Relaxed structures: NaCuCdS2

In NaCuCdS2, one Cd atom in 9 was replaced by Al or Ag. All runs used one cell of 45 atoms, in which the atoms and the lattice relaxed.

NaCuCdS2 (P3m1), relaxed in optPBE-vdW (VASP):
{"group": "P3m1", "cell": {"a": 4.016, "c": 7.436}, "sites": [["Cd", "1c", "2/3", "1/3", 0.3912], ["Cu", "1b", "1/3", "2/3", 0.7212], ["Na", "1a", 0, 0, 0.9985], ["S", "1b", "1/3", "2/3", 0.2327], ["S", "1c", "2/3", "1/3", 0.7379]]}

NaCuCdS2 (P3m1), relaxed in r2SCAN+SOC (our DFT code):
{"group": "P3m1", "cell": {"a": 3.956, "c": 7.383}, "sites": [["Cd", "1c", "2/3", "1/3", 0.3928], ["Cu", "1b", "1/3", "2/3", 0.7175], ["Na", "1a", 0, 0, 0.9979], ["S", "1b", "1/3", "2/3", 0.2363], ["S", "1c", "2/3", "1/3", 0.737]]}

Al substituting for Cd in NaCuCdS2 (P3m1), 1 in 9, relaxed in r2SCAN (our DFT code):
{"group": "R3m", "cell": {"a": 11.855, "c": 22.253}, "sites": [["Al", "3a", 0, 0, 0.9853], ["Cd", "3a", 0, 0, 0.3113], ["Cd", "3a", 0, 0, 0.6476], ["Cd", "18c", 0.0056, 0.3388, 0.3121], ["Cu", "9b", 0.1079, 0.554, 0.5427], ["Cu", "9b", 0.1108, 0.2215, 0.539], ["Cu", "9b", 0.1109, 0.5555, 0.8709], ["Na", "9b", 0.2206, 0.1103, 0.4447], ["Na", "9b", 0.2211, 0.4422, 0.4465], ["Na", "9b", 0.2215, 0.4429, 0.779], ["S", "3a", 0, 0, 0.1966], ["S", "3a", 0, 0, 0.5327], ["S", "3a", 0, 0, 0.8828], ["S", "9b", 0.1022, 0.2045, 0.0248], ["S", "9b", 0.1108, 0.2216, 0.702], ["S", "9b", 0.1109, 0.2219, 0.3649], ["S", "18c", 0.0001, 0.3331, 0.5305]]}

Al substituting for Cd in NaCuCdS2 (P3m1), 1 in 9, relaxed in PBEsol (our DFT code):
{"group": "R3m", "cell": {"a": 11.749, "c": 22.204}, "sites": [["Al", "3a", 0, 0, 0.9841], ["Cd", "3a", 0, 0, 0.3109], ["Cd", "3a", 0, 0, 0.6472], ["Cd", "18c", 0.0054, 0.3386, 0.3119], ["Cu", "9b", 0.108, 0.554, 0.5436], ["Cu", "9b", 0.1108, 0.2216, 0.5398], ["Cu", "9b", 0.111, 0.5555, 0.8715], ["Na", "9b", 0.2206, 0.1103, 0.4444], ["Na", "9b", 0.2213, 0.4427, 0.4464], ["Na", "9b", 0.2214, 0.4428, 0.7788], ["S", "3a", 0, 0, 0.1968], ["S", "3a", 0, 0, 0.5331], ["S", "3a", 0, 0, 0.8815], ["S", "9b", 0.1029, 0.2058, 0.0244], ["S", "9b", 0.1108, 0.2216, 0.7012], ["S", "9b", 0.1109, 0.2218, 0.3643], ["S", "18c", 0.0001, 0.3331, 0.5312]]}

Al substituting for Cd in NaCuCdS2 (P3m1), 1 in 9, relaxed in optPBE-vdW (VASP):
{"group": "R3m", "cell": {"a": 12.037, "c": 22.381}, "sites": [["Al", "3a", 0, 0, 0.3198], ["Cd", "3a", 0, 0, 0.6455], ["Cd", "3a", 0, 0, 0.9812], ["Cd", "18c", 0.0003, 0.3283, 0.9795], ["Cu", "9b", 0.1084, 0.5542, 0.8747], ["Cu", "9b", 0.1106, 0.2212, 0.8708], ["Cu", "9b", 0.1109, 0.5555, 0.2028], ["Na", "9b", 0.2212, 0.4425, 0.7796], ["Na", "9b", 0.2214, 0.4428, 0.1122], ["Na", "9b", 0.2214, 0.1107, 0.7774], ["S", "3a", 0, 0, 0.2171], ["S", "3a", 0, 0, 0.5299], ["S", "3a", 0, 0, 0.8653], ["S", "9b", 0.1016, 0.2032, 0.3597], ["S", "9b", 0.1107, 0.2213, 0.0363], ["S", "9b", 0.111, 0.222, 0.6994], ["S", "18c", 0.0002, 0.3331, 0.8636]]}

Al substituting for Cd in NaCuCdS2 (P3m1), 1 in 9, relaxed in r2SCAN+SOC (our DFT code):
{"group": "R3m", "cell": {"a": 11.853, "c": 22.246}, "sites": [["Al", "3a", 0, 0, 0.3186], ["Cd", "3a", 0, 0, 0.6447], ["Cd", "3a", 0, 0, 0.9808], ["Cd", "18c", 0.0056, 0.3389, 0.6454], ["Cu", "9b", 0.1079, 0.554, 0.876], ["Cu", "9b", 0.1107, 0.2215, 0.8724], ["Cu", "9b", 0.111, 0.5555, 0.2042], ["Na", "9b", 0.2207, 0.1103, 0.778], ["Na", "9b", 0.2211, 0.4423, 0.7799], ["Na", "9b", 0.2215, 0.4429, 0.1124], ["S", "3a", 0, 0, 0.2161], ["S", "3a", 0, 0, 0.5299], ["S", "3a", 0, 0, 0.8658], ["S", "9b", 0.1023, 0.2045, 0.3581], ["S", "9b", 0.1108, 0.2215, 0.0354], ["S", "9b", 0.1109, 0.2219, 0.6982], ["S", "18c", 0.0001, 0.3331, 0.8639]]}

Al substituting for Cd in NaCuCdS2 (P3m1), 1 in 9, relaxed in HSE06 (our DFT code):
{"group": "R3m", "cell": {"a": 11.981, "c": 22.201}, "sites": [["Al", "3a", 0, 0, 0.3175], ["Cd", "3a", 0, 0, 0.6455], ["Cd", "3a", 0, 0, 0.9818], ["Cd", "18c", 0.0005, 0.3297, 0.9797], ["Cu", "9b", 0.1084, 0.5542, 0.8759], ["Cu", "9b", 0.1109, 0.2217, 0.8719], ["Cu", "9b", 0.1111, 0.5555, 0.2043], ["Na", "9b", 0.2188, 0.1094, 0.7788], ["Na", "9b", 0.2206, 0.4413, 0.7795], ["Na", "9b", 0.2213, 0.4427, 0.1127], ["S", "3a", 0, 0, 0.2152], ["S", "3a", 0, 0, 0.5305], ["S", "3a", 0, 0, 0.8665], ["S", "9b", 0.1015, 0.2029, 0.3572], ["S", "9b", 0.111, 0.222, 0.0337], ["S", "9b", 0.111, 0.222, 0.6971], ["S", "18c", 0.0001, 0.333, 0.8646]]}

Ag substituting for Cd in NaCuCdS2 (P3m1), 1 in 9, relaxed in r2SCAN (our DFT code):
{"group": "R3m", "cell": {"a": 11.82, "c": 22.279}, "sites": [["Ag", "3a", 0, 0, 0.9739], ["Cd", "3a", 0, 0, 0.3156], ["Cd", "3a", 0, 0, 0.6467], ["Cd", "18c", 0.0025, 0.3296, 0.9818], ["Cu", "9b", 0.1094, 0.2188, 0.8733], ["Cu", "9b", 0.1107, 0.5553, 0.2053], ["Cu", "9b", 0.1108, 0.5554, 0.8726], ["Na", "9b", 0.2201, 0.11, 0.1094], ["Na", "9b", 0.2203, 0.1102, 0.7765], ["Na", "9b", 0.2214, 0.4428, 0.1097], ["S", "3a", 0, 0, 0.2007], ["S", "3a", 0, 0, 0.5318], ["S", "3a", 0, 0, 0.8604], ["S", "9b", 0.1097, 0.5549, 0.0321], ["S", "9b", 0.1107, 0.2213, 0.035], ["S", "9b", 0.111, 0.2219, 0.698], ["S", "18c", 0.0002, 0.3339, 0.5334]]}

Ag substituting for Cd in NaCuCdS2 (P3m1), 1 in 9, relaxed in PBEsol (our DFT code):
{"group": "R3m", "cell": {"a": 11.713, "c": 22.202}, "sites": [["Ag", "3a", 0, 0, 0.9735], ["Cd", "3a", 0, 0, 0.3153], ["Cd", "3a", 0, 0, 0.646], ["Cd", "18c", 0.0023, 0.3297, 0.9814], ["Cu", "9b", 0.1095, 0.2191, 0.8745], ["Cu", "9b", 0.1108, 0.5554, 0.2057], ["Cu", "9b", 0.1108, 0.5554, 0.8733], ["Na", "9b", 0.2199, 0.1099, 0.7767], ["Na", "9b", 0.2205, 0.1102, 0.1095], ["Na", "9b", 0.2208, 0.4417, 0.1092], ["S", "3a", 0, 0, 0.2012], ["S", "3a", 0, 0, 0.5319], ["S", "3a", 0, 0, 0.8616], ["S", "9b", 0.1095, 0.5548, 0.0316], ["S", "9b", 0.1096, 0.2193, 0.0336], ["S", "9b", 0.1109, 0.2217, 0.6975], ["S", "18c", 0.0002, 0.3339, 0.5338]]}

Ag substituting for Cd in NaCuCdS2 (P3m1), 1 in 9, relaxed in optPBE-vdW (VASP):
{"group": "R3m", "cell": {"a": 12.0, "c": 22.424}, "sites": [["Ag", "3a", 0, 0, 0.9746], ["Cd", "3a", 0, 0, 0.3162], ["Cd", "3a", 0, 0, 0.6472], ["Cd", "18c", 0.0025, 0.3297, 0.9823], ["Cu", "9b", 0.1094, 0.2188, 0.8721], ["Cu", "9b", 0.1106, 0.5553, 0.204], ["Cu", "9b", 0.1107, 0.5553, 0.8713], ["Na", "9b", 0.2201, 0.1101, 0.1093], ["Na", "9b", 0.2202, 0.1101, 0.7764], ["Na", "9b", 0.2214, 0.4428, 0.1095], ["S", "3a", 0, 0, 0.2004], ["S", "3a", 0, 0, 0.5315], ["S", "3a", 0, 0, 0.86], ["S", "9b", 0.1097, 0.5549, 0.0333], ["S", "9b", 0.1107, 0.2214, 0.036], ["S", "9b", 0.111, 0.222, 0.6991], ["S", "18c", 0.0003, 0.334, 0.533]]}

Ag substituting for Cd in NaCuCdS2 (P3m1), 1 in 9, relaxed in r2SCAN+SOC (our DFT code):
{"group": "R3m", "cell": {"a": 11.82, "c": 22.267}, "sites": [["Ag", "3a", 0, 0, 0.9739], ["Cd", "3a", 0, 0, 0.3155], ["Cd", "3a", 0, 0, 0.6467], ["Cd", "18c", 0.0025, 0.3296, 0.9818], ["Cu", "9b", 0.1094, 0.2188, 0.8733], ["Cu", "9b", 0.1107, 0.5553, 0.2053], ["Cu", "9b", 0.1108, 0.5554, 0.8725], ["Na", "9b", 0.22, 0.11, 0.1095], ["Na", "9b", 0.2203, 0.1102, 0.7766], ["Na", "9b", 0.2214, 0.4428, 0.1098], ["S", "3a", 0, 0, 0.2007], ["S", "3a", 0, 0, 0.5318], ["S", "3a", 0, 0, 0.8604], ["S", "9b", 0.1097, 0.5549, 0.0321], ["S", "9b", 0.1107, 0.2214, 0.0349], ["S", "9b", 0.111, 0.222, 0.698], ["S", "18c", 0.0002, 0.3339, 0.5334]]}

Ag substituting for Cd in NaCuCdS2 (P3m1), 1 in 9, relaxed in HSE06 (our DFT code):
{"group": "R3m", "cell": {"a": 11.929, "c": 22.267}, "sites": [["Ag", "3a", 0, 0, 0.3097], ["Cd", "3a", 0, 0, 0.6496], ["Cd", "3a", 0, 0, 0.9807], ["Cd", "18c", 0.0023, 0.3304, 0.3156], ["Cu", "9b", 0.1095, 0.219, 0.2061], ["Cu", "9b", 0.1105, 0.5553, 0.5385], ["Cu", "9b", 0.1108, 0.5554, 0.2057], ["Na", "9b", 0.2189, 0.1094, 0.4421], ["Na", "9b", 0.2197, 0.1098, 0.11], ["Na", "9b", 0.2213, 0.4426, 0.443], ["S", "3a", 0, 0, 0.1946], ["S", "3a", 0, 0, 0.5345], ["S", "3a", 0, 0, 0.8658], ["S", "9b", 0.1099, 0.555, 0.3647], ["S", "9b", 0.11, 0.555, 0.034], ["S", "9b", 0.111, 0.222, 0.0304], ["S", "18c", 0.0002, 0.334, 0.8672]]}
